Relaxed surfaces of Ti3O5 (C2/m)

Miller indices refer to the conventional cell with roughly a = 9.8 Å, b = 3.8 Å, c = 9.4 Å, beta = 91.9°. A slab's termination, or an adsorbate's site, needn't be the most stable one. Unless it was free, the lattice is the bulk crystal's, which may come from another functional.

A (001) slab with H added as an adsorbate (HO40Ti24, net moment 1 μB), relaxed in r2SCAN+U with the first 20 atoms held:
65
Lattice="7.6128 0 0 0 9.8987 0 0 0 23.0172" pbc="T T F"
O 0.047 1.319 6.137
O 5.648 6.272 6.136
O 3.815 1.27 6.232
O 1.882 6.219 6.231
O 3.852 3.984 6.774
O 7.584 3.986 6.777
O 1.848 8.933 6.771
O 5.726 8.937 6.779
Ti 1.912 4.518 6.946
Ti 5.751 4.509 6.934
Ti 3.786 9.467 6.947
Ti 7.561 9.458 6.935
Ti 7.61 2.233 7.619
Ti 5.701 7.183 7.618
Ti 3.831 2.315 7.67
Ti 1.867 7.263 7.669
O 1.905 2.663 7.938
O 3.792 7.612 7.939
O 5.725 2.616 7.987
O 7.586 7.565 7.986
O 0.024 0.47 8.772
O 3.795 0.494 8.78
O 5.66 5.441 8.768
O 1.901 5.46 8.778
O 3.793 3.183 9.636
O 0.018 3.207 9.659
O 1.893 8.148 9.691
O 5.693 8.172 9.74
Ti 5.741 3.643 9.828
Ti 1.904 3.656 9.781
Ti 3.802 8.609 9.855
Ti 7.585 8.61 9.911
Ti 3.807 1.342 10.651
Ti 7.605 1.334 10.665
Ti 1.897 6.269 10.706
Ti 5.705 6.255 10.728
O 5.703 1.772 10.848
O 1.903 1.785 10.872
O 3.796 6.737 10.902
O 7.605 6.728 10.947
O 1.911 4.488 11.619
O 5.63 4.458 11.629
O 3.768 9.419 11.738
O 0.059 9.511 11.743
O 0.007 2.449 12.544
O 3.778 2.437 12.523
Ti 1.894 2.98 12.694
O 1.939 7.093 12.711
O 5.652 7.115 12.717
Ti 5.692 2.933 12.809
Ti 3.784 7.617 12.93
Ti 0.003 7.676 12.943
Ti 3.867 0.551 13.458
Ti 7.488 0.563 13.555
O 5.673 1.196 13.739
O 1.909 1.17 13.918
Ti 1.875 5.668 14.178
Ti 5.725 5.705 14.186
O 3.792 6.108 14.17
O 1.925 3.814 14.292
O 5.68 3.861 14.331
O -0.001 6.067 14.251
O 3.791 8.781 14.276
O 0.012 8.843 14.356
H 1.913 1.512 14.822

A (001) slab with H added as an adsorbate (HO40Ti24, net moment 1 μB), relaxed in r2SCAN+U with the first 20 atoms held:
65
Lattice="7.6128 0 0 0 9.8987 0 0 0 23.0172" pbc="T T F"
O 0.047 1.319 6.137
O 5.648 6.272 6.136
O 3.815 1.27 6.232
O 1.882 6.219 6.231
O 3.852 3.984 6.774
O 7.584 3.986 6.777
O 1.848 8.933 6.771
O 5.726 8.937 6.779
Ti 1.912 4.518 6.946
Ti 5.751 4.509 6.934
Ti 3.786 9.467 6.947
Ti 7.561 9.458 6.935
Ti 7.61 2.233 7.619
Ti 5.701 7.183 7.618
Ti 3.831 2.315 7.67
Ti 1.867 7.263 7.669
O 1.905 2.663 7.938
O 3.792 7.612 7.939
O 5.725 2.616 7.987
O 7.586 7.565 7.986
O 0.022 0.474 8.781
O 3.798 0.491 8.774
O 5.661 5.45 8.768
O 1.9 5.468 8.778
O 0.012 3.226 9.649
O 3.795 3.207 9.647
O 1.895 8.157 9.695
O 5.697 8.168 9.734
Ti 5.742 3.642 9.828
Ti 1.895 3.657 9.784
Ti 3.808 8.616 9.829
Ti 7.585 8.6 9.888
Ti 3.795 1.389 10.708
Ti 7.602 1.352 10.676
Ti 1.904 6.284 10.703
Ti 5.693 6.263 10.725
O 1.846 1.836 10.916
O 5.755 1.833 10.871
O 3.795 6.743 10.938
O 7.601 6.734 10.923
O 1.872 4.51 11.618
O 5.668 4.476 11.646
O 3.82 9.494 11.665
O 0.026 9.424 11.774
O 3.772 2.509 12.531
O 0.001 2.44 12.612
Ti 1.878 3.026 12.703
O 1.844 7.098 12.728
O 5.755 7.112 12.733
Ti 5.697 2.959 12.778
Ti 0.002 7.631 12.928
Ti 3.797 7.665 12.963
Ti 3.89 0.561 13.357
Ti 7.525 0.558 13.51
O 5.645 1.113 13.64
O 1.947 1.158 13.907
Ti 1.917 5.698 14.218
Ti 5.693 5.694 14.205
O 7.608 6.125 14.206
O 1.862 3.844 14.312
O 5.744 3.842 14.33
O 3.803 6.076 14.276
O 7.611 8.79 14.299
O 3.728 8.892 14.305
H 1.988 1.459 14.825

A (001) slab with H added as an adsorbate (HO40Ti24, net moment 1 μB), relaxed in r2SCAN+U with the first 20 atoms held:
65
Lattice="7.6128 0 0 0 9.8987 0 0 0 23.0172" pbc="T T F"
O 0.047 1.319 6.137
O 5.648 6.272 6.136
O 3.815 1.27 6.232
O 1.882 6.219 6.231
O 3.852 3.984 6.774
O 7.584 3.986 6.777
O 1.848 8.933 6.771
O 5.726 8.937 6.779
Ti 1.912 4.518 6.946
Ti 5.751 4.509 6.934
Ti 3.786 9.467 6.947
Ti 7.561 9.458 6.935
Ti 7.61 2.233 7.619
Ti 5.701 7.183 7.618
Ti 3.831 2.315 7.67
Ti 1.867 7.263 7.669
O 1.905 2.663 7.938
O 3.792 7.612 7.939
O 5.725 2.616 7.987
O 7.586 7.565 7.986
O 0.022 0.463 8.774
O 3.797 0.49 8.767
O 5.656 5.44 8.778
O 1.905 5.474 8.773
O 3.796 3.19 9.629
O 0.01 3.197 9.668
O 1.901 8.166 9.701
O 5.693 8.163 9.744
Ti 5.746 3.633 9.824
Ti 1.891 3.686 9.795
Ti 3.801 8.599 9.838
Ti 7.59 8.602 9.916
Ti 3.796 1.366 10.611
Ti 7.607 1.308 10.676
Ti 1.888 6.241 10.719
Ti 5.707 6.241 10.741
O 5.704 1.744 10.8
O 1.898 1.769 10.879
O 7.59 6.724 10.955
O 3.801 6.774 10.966
O 5.626 4.437 11.647
O 1.913 4.515 11.599
O 3.821 9.471 11.705
O 0.047 9.467 11.768
O 3.831 2.344 12.495
O 7.545 2.343 12.573
Ti 1.895 2.917 12.731
Ti 5.688 2.879 12.751
O 1.936 7.046 12.755
O 5.664 7.043 12.757
Ti 3.787 7.455 12.98
Ti 0 7.621 12.976
Ti 3.908 0.464 13.33
Ti 7.543 0.52 13.581
O 5.609 0.995 13.676
O 2.029 1.057 13.943
Ti 1.846 5.564 14.234
Ti 5.753 5.583 14.207
O 3.805 6.037 14.214
O 3.793 8.775 14.221
O 5.681 3.745 14.327
O 7.602 6.02 14.308
O 1.921 3.763 14.39
O 0.014 8.8 14.379
H 2.075 1.502 14.8

A (001) slab with H added as an adsorbate (HO40Ti24, net moment 1 μB), relaxed in r2SCAN+U with the first 20 atoms held:
65
Lattice="7.6128 0 0 0 9.8987 0 0 0 23.0172" pbc="T T F"
O 0.047 1.319 6.137
O 5.648 6.272 6.136
O 3.815 1.27 6.232
O 1.882 6.219 6.231
O 3.852 3.984 6.774
O 7.584 3.986 6.777
O 1.848 8.933 6.771
O 5.726 8.937 6.779
Ti 1.912 4.518 6.946
Ti 5.751 4.509 6.934
Ti 3.786 9.467 6.947
Ti 7.561 9.458 6.935
Ti 7.61 2.233 7.619
Ti 5.701 7.183 7.618
Ti 3.831 2.315 7.67
Ti 1.867 7.263 7.669
O 1.905 2.663 7.938
O 3.792 7.612 7.939
O 5.725 2.616 7.987
O 7.586 7.565 7.986
O 0.02 0.466 8.771
O 3.802 0.497 8.772
O 1.902 5.474 8.783
O 5.704 5.471 8.765
O 0.049 3.161 9.631
O 3.769 3.184 9.595
O 1.897 8.168 9.706
O 5.682 8.213 9.744
Ti 5.729 3.616 9.823
Ti 1.883 3.659 9.775
Ti 3.795 8.624 9.85
Ti 7.59 8.608 9.898
Ti 3.818 1.395 10.611
Ti 0.02 1.331 10.654
Ti 1.891 6.258 10.726
Ti 5.686 6.304 10.705
O 5.727 1.742 10.84
O 1.912 1.758 10.844
O 7.604 6.753 10.931
O 3.784 6.771 10.951
O 5.736 4.511 11.51
O 1.906 4.449 11.634
O 3.798 9.522 11.745
O 7.603 9.417 11.78
O 3.815 2.427 12.517
O 0.025 2.361 12.582
Ti 1.914 2.923 12.749
Ti 5.731 2.94 12.732
O 1.854 7.081 12.746
O 5.751 7.07 12.735
Ti 3.812 7.609 12.966
Ti 7.587 7.571 12.955
Ti 3.725 0.53 13.371
Ti 0.081 0.509 13.536
O 1.989 1.051 13.658
O 5.635 1.133 13.978
Ti 1.919 5.633 14.188
Ti 5.681 5.571 14.244
O 0.002 6.057 14.165
O 1.89 3.776 14.312
O 3.792 6.057 14.275
O 7.579 8.745 14.316
O 3.815 8.909 14.298
O 5.732 3.797 14.45
H 5.609 1.53 14.86

A (001) slab with H added as an adsorbate (HO40Ti24, net moment 1 μB), relaxed in r2SCAN+U with the first 20 atoms held:
65
Lattice="7.6128 0 0 0 9.8987 0 0 0 23.0172" pbc="T T F"
O 0.047 1.319 6.137
O 5.648 6.272 6.136
O 3.815 1.27 6.232
O 1.882 6.219 6.231
O 3.852 3.984 6.774
O 7.584 3.986 6.777
O 1.848 8.933 6.771
O 5.726 8.937 6.779
Ti 1.912 4.518 6.946
Ti 5.751 4.509 6.934
Ti 3.786 9.467 6.947
Ti 7.561 9.458 6.935
Ti 7.61 2.233 7.619
Ti 5.701 7.183 7.618
Ti 3.831 2.315 7.67
Ti 1.867 7.263 7.669
O 1.905 2.663 7.938
O 3.792 7.612 7.939
O 5.725 2.616 7.987
O 7.586 7.565 7.986
O 0.017 0.461 8.77
O 3.801 0.489 8.772
O 5.683 5.424 8.771
O 1.905 5.453 8.767
O 3.816 3.205 9.646
O 7.606 3.202 9.686
O 1.899 8.143 9.693
O 5.685 8.17 9.713
Ti 1.885 3.656 9.793
Ti 5.732 3.645 9.871
Ti 3.787 8.611 9.852
Ti 7.598 8.59 9.891
Ti 3.785 1.347 10.635
Ti 0.016 1.292 10.676
Ti 1.886 6.206 10.71
Ti 5.693 6.297 10.663
O 1.899 1.759 10.796
O 5.711 1.758 10.841
O 3.793 6.719 10.899
O 7.603 6.694 10.862
O 1.911 4.399 11.633
O 3.768 9.49 11.738
O 5.748 4.528 11.761
O 0.031 9.418 11.754
O 3.767 2.382 12.526
O 0.039 2.298 12.571
O 5.743 7.258 12.566
O 1.844 7.071 12.659
Ti 5.688 2.669 12.77
Ti 1.894 2.838 12.814
Ti 3.793 7.551 12.906
Ti 7.594 7.576 12.914
Ti 3.771 0.439 13.446
Ti 5.749 5.414 13.513
Ti 0.019 0.468 13.569
O 5.588 0.942 13.703
O 1.978 1.044 13.699
O 3.85 5.84 13.978
O 7.577 5.996 14.024
Ti 1.934 5.618 14.084
O 1.757 3.769 14.329
O 0.019 8.688 14.313
O 3.734 8.771 14.296
O 6.069 3.69 14.467
H 6.953 3.59 14.846

A (001) slab with H added as an adsorbate (HO40Ti24, net moment 3 μB), relaxed in r2SCAN+U with the first 20 atoms held:
65
Lattice="7.6128 0 0 0 9.8987 0 0 0 23.0172" pbc="T T F"
O 0.047 1.319 6.137
O 5.648 6.272 6.136
O 3.815 1.27 6.232
O 1.882 6.219 6.231
O 3.852 3.984 6.774
O 7.584 3.986 6.777
O 1.848 8.933 6.771
O 5.726 8.937 6.779
Ti 1.912 4.518 6.946
Ti 5.751 4.509 6.934
Ti 3.786 9.467 6.947
Ti 7.561 9.458 6.935
Ti 7.61 2.233 7.619
Ti 5.701 7.183 7.618
Ti 3.831 2.315 7.67
Ti 1.867 7.263 7.669
O 1.905 2.663 7.938
O 3.792 7.612 7.939
O 5.725 2.616 7.987
O 7.586 7.565 7.986
O 0.002 0.463 8.768
O 3.81 0.486 8.771
O 5.68 5.423 8.762
O 1.903 5.458 8.764
O 3.817 3.197 9.647
O 7.605 3.215 9.678
O 1.892 8.159 9.699
O 5.692 8.182 9.73
Ti 1.896 3.663 9.781
Ti 3.793 8.594 9.849
Ti 5.723 3.671 9.887
Ti 7.596 8.574 9.879
Ti 0.019 1.346 10.639
Ti 3.786 1.341 10.634
Ti 1.895 6.199 10.732
Ti 5.694 6.271 10.698
O 1.901 1.74 10.757
O 5.71 1.775 10.879
O 3.784 6.725 10.877
O 7.612 6.707 10.881
O 1.92 4.381 11.624
O 3.78 9.471 11.745
O 5.693 4.543 11.784
O 0.014 9.472 11.751
O 0.058 2.324 12.528
O 3.745 2.321 12.528
O 5.699 7.109 12.593
O 1.888 6.946 12.695
Ti 5.705 2.686 12.791
Ti 1.901 2.838 12.805
Ti 3.793 7.523 12.937
Ti 7.606 7.515 12.947
Ti 0.014 0.426 13.414
Ti 3.788 0.426 13.411
O 1.901 0.958 13.647
O 5.709 0.858 13.664
Ti 5.687 5.373 13.672
Ti 1.875 5.584 14.135
O 3.855 5.837 14.062
O 7.522 5.846 14.088
O 1.888 3.722 14.339
O 0.052 8.79 14.306
O 3.743 8.793 14.304
O 5.717 3.546 14.541
H 5.778 3.222 15.44

A (001) slab with H added as an adsorbate (HO40Ti24, net moment 1 μB), relaxed in r2SCAN+U with the first 20 atoms held:
65
Lattice="7.6128 0 0 0 9.8987 0 0 0 23.0172" pbc="T T F"
O 0.047 1.319 6.137
O 5.648 6.272 6.136
O 3.815 1.27 6.232
O 1.882 6.219 6.231
O 3.852 3.984 6.774
O 7.584 3.986 6.777
O 1.848 8.933 6.771
O 5.726 8.937 6.779
Ti 1.912 4.518 6.946
Ti 5.751 4.509 6.934
Ti 3.786 9.467 6.947
Ti 7.561 9.458 6.935
Ti 7.61 2.233 7.619
Ti 5.701 7.183 7.618
Ti 3.831 2.315 7.67
Ti 1.867 7.263 7.669
O 1.905 2.663 7.938
O 3.792 7.612 7.939
O 5.725 2.616 7.987
O 7.586 7.565 7.986
O 5.704 5.432 8.747
O 7.601 0.484 8.782
O 3.797 0.557 8.772
O 1.892 5.469 8.765
O 1.868 8.229 9.598
O 5.707 8.21 9.589
O 0.008 3.235 9.75
O 3.797 3.246 9.708
Ti 7.565 8.635 9.746
Ti 3.808 8.669 9.769
Ti 1.902 3.69 9.862
Ti 5.713 3.667 9.913
Ti 5.666 6.3 10.634
Ti 1.911 6.388 10.646
O 7.586 6.827 10.749
Ti 0.002 1.336 10.762
Ti 3.807 1.336 10.806
O 3.811 6.815 10.781
O 1.895 1.82 10.947
O 5.722 1.826 10.945
O 7.484 9.379 11.454
O 3.912 9.408 11.58
O 1.887 4.598 11.704
O 5.653 4.587 11.726
O 1.873 7.416 12.46
Ti 7.543 7.797 12.72
O 0.015 1.934 12.754
O 3.798 2.061 12.819
Ti 3.76 7.927 12.831
Ti 1.904 2.683 13.054
Ti 5.717 2.676 13.057
Ti 1.879 5.549 13.342
Ti 5.654 5.611 13.438
O 3.735 6.039 13.556
O 0.039 6.05 13.581
O 5.677 7.72 13.639
O 0.184 9.057 14.195
Ti 0.05 0.856 14.345
O 1.88 4.036 14.295
O 5.838 3.992 14.289
Ti 3.817 0.834 14.45
O 3.576 8.959 14.409
H 5.677 8.184 14.491
O 5.772 1.209 14.559
O 1.849 1.352 14.596

A (001) slab with H added as an adsorbate (HO40Ti24, net moment 1 μB), relaxed in r2SCAN+U with the first 20 atoms held:
65
Lattice="7.6128 0 0 0 9.8987 0 0 0 23.0172" pbc="T T F"
O 0.047 1.319 6.137
O 5.648 6.272 6.136
O 3.815 1.27 6.232
O 1.882 6.219 6.231
O 3.852 3.984 6.774
O 7.584 3.986 6.777
O 1.848 8.933 6.771
O 5.726 8.937 6.779
Ti 1.912 4.518 6.946
Ti 5.751 4.509 6.934
Ti 3.786 9.467 6.947
Ti 7.561 9.458 6.935
Ti 7.61 2.233 7.619
Ti 5.701 7.183 7.618
Ti 3.831 2.315 7.67
Ti 1.867 7.263 7.669
O 1.905 2.663 7.938
O 3.792 7.612 7.939
O 5.725 2.616 7.987
O 7.586 7.565 7.986
O 5.689 5.427 8.75
O 3.797 0.545 8.768
O 7.601 0.481 8.797
O 1.893 5.47 8.765
O 1.871 8.228 9.608
O 5.713 8.2 9.6
O 0.012 3.227 9.737
O 3.794 3.232 9.695
Ti 1.9 3.696 9.85
Ti 7.567 8.636 9.78
Ti 3.812 8.658 9.777
Ti 5.716 3.661 9.89
Ti 5.687 6.296 10.641
Ti 1.905 6.39 10.659
Ti 3.803 1.318 10.753
Ti 7.609 1.338 10.765
O 3.819 6.797 10.784
O 7.581 6.823 10.765
O 1.893 1.806 10.934
O 5.718 1.809 10.901
O 7.503 9.388 11.498
O 3.944 9.403 11.592
O 5.665 4.53 11.721
O 1.889 4.609 11.694
O 1.903 7.427 12.469
O 7.564 2.147 12.69
O 3.847 2.182 12.717
Ti 7.584 7.819 12.818
Ti 3.801 7.865 12.806
Ti 1.895 2.743 12.953
Ti 5.705 2.671 12.974
Ti 1.899 5.541 13.366
Ti 5.688 5.589 13.444
O 0.069 6.027 13.584
O 3.739 6.018 13.554
O 5.688 7.683 13.664
Ti 3.737 0.751 14.237
O 5.693 1.169 14.192
O 5.804 3.888 14.243
Ti 0.04 0.753 14.275
O 1.898 1.279 14.324
O 1.908 4.016 14.285
O 0.165 8.88 14.371
O 3.584 8.86 14.361
H 5.708 8.114 14.535

A (001) slab with H added as an adsorbate (HO40Ti24, net moment 1 μB), relaxed in r2SCAN+U with the first 20 atoms held:
65
Lattice="7.6128 0 0 0 9.8987 0 0 0 23.0172" pbc="T T F"
O 0.047 1.319 6.137
O 5.648 6.272 6.136
O 3.815 1.27 6.232
O 1.882 6.219 6.231
O 3.852 3.984 6.774
O 7.584 3.986 6.777
O 1.848 8.933 6.771
O 5.726 8.937 6.779
Ti 1.912 4.518 6.946
Ti 5.751 4.509 6.934
Ti 3.786 9.467 6.947
Ti 7.561 9.458 6.935
Ti 7.61 2.233 7.619
Ti 5.701 7.183 7.618
Ti 3.831 2.315 7.67
Ti 1.867 7.263 7.669
O 1.905 2.663 7.938
O 3.792 7.612 7.939
O 5.725 2.616 7.987
O 7.586 7.565 7.986
O 0.036 0.494 8.774
O 3.798 0.521 8.778
O 1.895 5.441 8.774
O 5.686 5.411 8.776
O 1.895 8.156 9.621
O 0.012 3.222 9.749
O 3.8 3.208 9.707
O 5.69 8.141 9.658
Ti 3.803 8.616 9.782
Ti 7.564 8.595 9.83
Ti 5.725 3.639 9.894
Ti 1.898 3.666 9.858
Ti 1.898 6.329 10.624
Ti 0.002 1.292 10.743
Ti 3.802 1.288 10.73
Ti 5.69 6.269 10.669
O 3.8 6.724 10.81
O 7.594 6.728 10.836
O 1.903 1.8 10.946
O 5.713 1.772 10.912
O 3.813 9.379 11.616
O 1.9 4.578 11.74
O 0.035 9.407 11.651
O 5.699 4.47 11.774
O 1.896 7.417 12.487
O 5.705 7.341 12.562
O 3.854 2.149 12.718
O 7.558 2.125 12.747
Ti -0.001 7.84 12.772
Ti 3.792 7.843 12.792
Ti 1.894 2.677 12.924
Ti 5.704 2.672 12.918
Ti 1.901 5.488 13.415
Ti 5.711 5.499 13.554
O 3.717 6.041 13.633
O 0.083 6.063 13.656
O 1.885 1.042 14.112
O 5.704 1.101 14.094
Ti 3.786 0.701 14.174
Ti 7.607 0.718 14.259
O 5.702 3.805 14.292
O 1.9 3.937 14.285
O 3.833 8.75 14.317
O 7.567 8.814 14.295
H 7.593 1.227 15.861

A (001) slab with H added as an adsorbate (HO40Ti24, net moment 1 μB), relaxed in r2SCAN+U with the first 20 atoms held:
65
Lattice="7.6128 0 0 0 9.8987 0 0 0 23.0172" pbc="T T F"
O 0.047 1.319 6.137
O 5.648 6.272 6.136
O 3.815 1.27 6.232
O 1.882 6.219 6.231
O 3.852 3.984 6.774
O 7.584 3.986 6.777
O 1.848 8.933 6.771
O 5.726 8.937 6.779
Ti 1.912 4.518 6.946
Ti 5.751 4.509 6.934
Ti 3.786 9.467 6.947
Ti 7.561 9.458 6.935
Ti 7.61 2.233 7.619
Ti 5.701 7.183 7.618
Ti 3.831 2.315 7.67
Ti 1.867 7.263 7.669
O 1.905 2.663 7.938
O 3.792 7.612 7.939
O 5.725 2.616 7.987
O 7.586 7.565 7.986
O 0.014 0.464 8.775
O 3.801 0.488 8.77
O 5.654 5.425 8.76
O 1.902 5.451 8.769
O 3.813 3.195 9.642
O 0.006 3.206 9.687
O 1.894 8.141 9.693
O 5.687 8.171 9.715
Ti 1.898 3.653 9.8
Ti 3.791 8.601 9.835
Ti 5.749 3.657 9.862
Ti 7.595 8.598 9.904
Ti 3.813 1.35 10.629
Ti 0.019 1.294 10.681
Ti 1.887 6.203 10.704
Ti 5.695 6.272 10.662
O 1.91 1.758 10.818
O 5.727 1.771 10.844
O 3.781 6.727 10.877
O 7.601 6.693 10.891
O 1.922 4.4 11.648
O 3.791 9.448 11.729
O 5.646 4.538 11.762
O 0.013 9.455 11.757
O 3.797 2.351 12.498
O 0.031 2.319 12.623
O 5.649 7.194 12.568
O 1.926 7.071 12.668
Ti 5.728 2.721 12.799
Ti 1.94 2.81 12.804
Ti 3.81 7.514 12.897
Ti 7.593 7.602 12.895
Ti 3.815 0.437 13.409
Ti 0.032 0.463 13.613
Ti 5.723 5.377 13.645
O 5.594 0.922 13.736
O 2.016 1.032 13.701
Ti 1.845 5.582 14.044
O 7.535 5.847 13.996
O 3.833 5.94 13.968
O 3.75 8.713 14.242
O 1.973 3.757 14.32
O 0.019 8.699 14.347
O 5.525 3.625 14.557
H 5.123 3.302 15.367

A (001) slab with H added as an adsorbate (HO40Ti24, net moment 3 μB), relaxed in r2SCAN+U with the first 20 atoms held:
65
Lattice="7.6128 0 0 0 9.8987 0 0 0 23.0172" pbc="T T F"
O 0.047 1.319 6.137
O 5.648 6.272 6.136
O 3.815 1.27 6.232
O 1.882 6.219 6.231
O 3.852 3.984 6.774
O 7.584 3.986 6.777
O 1.848 8.933 6.771
O 5.726 8.937 6.779
Ti 1.912 4.518 6.946
Ti 5.751 4.509 6.934
Ti 3.786 9.467 6.947
Ti 7.561 9.458 6.935
Ti 7.61 2.233 7.619
Ti 5.701 7.183 7.618
Ti 3.831 2.315 7.67
Ti 1.867 7.263 7.669
O 1.905 2.663 7.938
O 3.792 7.612 7.939
O 5.725 2.616 7.987
O 7.586 7.565 7.986
O 0.011 0.464 8.762
O 3.804 0.488 8.772
O 1.897 5.435 8.768
O 5.682 5.405 8.753
O 0.001 3.215 9.695
O 3.806 3.187 9.675
O 1.892 8.143 9.671
O 5.699 8.175 9.699
Ti 1.904 3.664 9.849
Ti 3.799 8.605 9.847
Ti 5.716 3.648 9.881
Ti 7.593 8.581 9.868
Ti 0.01 1.333 10.636
Ti 5.7 6.258 10.639
Ti 3.788 1.276 10.67
Ti 1.909 6.224 10.673
O 1.903 1.744 10.805
O 3.798 6.703 10.811
O 5.701 1.752 10.878
O 0 6.698 10.854
O 5.677 4.537 11.735
O 3.801 9.404 11.74
O 0.003 9.47 11.737
O 1.891 4.465 11.756
O 0.042 2.311 12.496
O 5.666 7.194 12.528
O 3.75 2.248 12.579
O 1.965 7.152 12.573
Ti 5.713 2.665 12.79
Ti 1.881 2.654 12.855
Ti 0.004 7.537 12.858
Ti 3.821 7.57 12.855
Ti 7.601 0.39 13.449
Ti 3.825 0.434 13.587
Ti 5.724 5.379 13.573
O 1.813 0.939 13.735
Ti 1.931 5.373 13.65
O 5.816 0.915 13.771
O 7.555 5.783 13.805
O 3.854 5.898 13.84
O 1.864 3.644 14.335
O 3.811 8.631 14.292
O 0.03 8.713 14.285
O 5.674 3.606 14.505
H 5.782 3.286 15.402

A (001) slab with H added as an adsorbate (HO40Ti24, net moment 1 μB), relaxed in r2SCAN+U with the first 20 atoms held:
65
Lattice="7.6128 0 0 0 9.8987 0 0 0 23.0172" pbc="T T F"
O 0.047 1.319 6.137
O 5.648 6.272 6.136
O 3.815 1.27 6.232
O 1.882 6.219 6.231
O 3.852 3.984 6.774
O 7.584 3.986 6.777
O 1.848 8.933 6.771
O 5.726 8.937 6.779
Ti 1.912 4.518 6.946
Ti 5.751 4.509 6.934
Ti 3.786 9.467 6.947
Ti 7.561 9.458 6.935
Ti 7.61 2.233 7.619
Ti 5.701 7.183 7.618
Ti 3.831 2.315 7.67
Ti 1.867 7.263 7.669
O 1.905 2.663 7.938
O 3.792 7.612 7.939
O 5.725 2.616 7.987
O 7.586 7.565 7.986
O 0.018 0.465 8.775
O 3.8 0.492 8.773
O 5.673 5.429 8.758
O 1.904 5.453 8.769
O 3.814 3.204 9.646
O 0 3.202 9.685
O 1.899 8.146 9.691
O 5.686 8.179 9.716
Ti 1.89 3.655 9.799
Ti 3.791 8.614 9.849
Ti 5.737 3.66 9.862
Ti 7.595 8.589 9.884
Ti 3.803 1.355 10.637
Ti 0.008 1.307 10.678
Ti 1.889 6.207 10.702
Ti 5.694 6.277 10.664
O 1.9 1.76 10.816
O 5.717 1.768 10.845
O 3.786 6.726 10.895
O 7.607 6.7 10.853
O 1.908 4.403 11.641
O 3.787 9.485 11.738
O 5.717 4.549 11.762
O 0.023 9.41 11.76
O 3.793 2.386 12.523
O 0.022 2.319 12.595
O 5.747 7.201 12.567
O 1.841 7.081 12.663
Ti 5.698 2.727 12.809
Ti 1.909 2.821 12.815
Ti 3.794 7.572 12.887
Ti 7.581 7.585 12.881
Ti 3.804 0.448 13.441
Ti 0.017 0.469 13.562
Ti 5.688 5.39 13.649
O 5.606 0.919 13.718
O 1.984 1.044 13.691
O 7.559 5.934 13.946
Ti 1.909 5.602 14.044
O 3.851 5.874 13.993
O 1.857 3.771 14.325
O 0.022 8.668 14.296
O 3.729 8.771 14.285
O 5.792 3.635 14.576
H 5.957 3.302 15.46

A (001) slab with H added as an adsorbate (HO40Ti24, net moment 3 μB), relaxed in r2SCAN+U with the first 20 atoms held:
65
Lattice="7.6128 0 0 0 9.8987 0 0 0 23.0172" pbc="T T F"
O 0.047 1.319 6.137
O 5.648 6.272 6.136
O 3.815 1.27 6.232
O 1.882 6.219 6.231
O 3.852 3.984 6.774
O 7.584 3.986 6.777
O 1.848 8.933 6.771
O 5.726 8.937 6.779
Ti 1.912 4.518 6.946
Ti 5.751 4.509 6.934
Ti 3.786 9.467 6.947
Ti 7.561 9.458 6.935
Ti 7.61 2.233 7.619
Ti 5.701 7.183 7.618
Ti 3.831 2.315 7.67
Ti 1.867 7.263 7.669
O 1.905 2.663 7.938
O 3.792 7.612 7.939
O 5.725 2.616 7.987
O 7.586 7.565 7.986
O 0.011 0.463 8.771
O 3.806 0.488 8.767
O 5.68 5.415 8.766
O 1.905 5.452 8.767
O 3.818 3.201 9.648
O 7.607 3.2 9.693
O 1.897 8.151 9.688
O 5.685 8.177 9.712
Ti 1.889 3.659 9.796
Ti 3.79 8.609 9.845
Ti 5.734 3.657 9.888
Ti 7.593 8.586 9.883
Ti 3.788 1.343 10.627
Ti 0.024 1.296 10.675
Ti 1.885 6.208 10.702
Ti 5.693 6.272 10.663
O 1.901 1.745 10.781
O 5.716 1.762 10.88
O 3.785 6.728 10.893
O 7.605 6.701 10.851
O 1.909 4.412 11.634
O 3.778 9.486 11.734
O 5.705 4.569 11.778
O 0.021 9.413 11.768
O 3.756 2.364 12.48
O 0.067 2.296 12.567
O 5.748 7.226 12.564
O 1.839 7.089 12.66
Ti 5.7 2.689 12.773
Ti 1.917 2.822 12.805
Ti 3.79 7.58 12.882
Ti 7.586 7.62 12.877
Ti 3.789 0.456 13.436
Ti 0.023 0.498 13.585
Ti 5.701 5.437 13.634
O 5.599 0.939 13.738
O 1.995 1.045 13.732
Ti 1.901 5.604 14.043
O 3.854 5.88 13.978
O 7.551 5.96 13.963
O 1.871 3.779 14.321
O 0.01 8.687 14.303
O 3.746 8.775 14.282
O 5.761 3.633 14.495
H 5.695 3.288 15.387
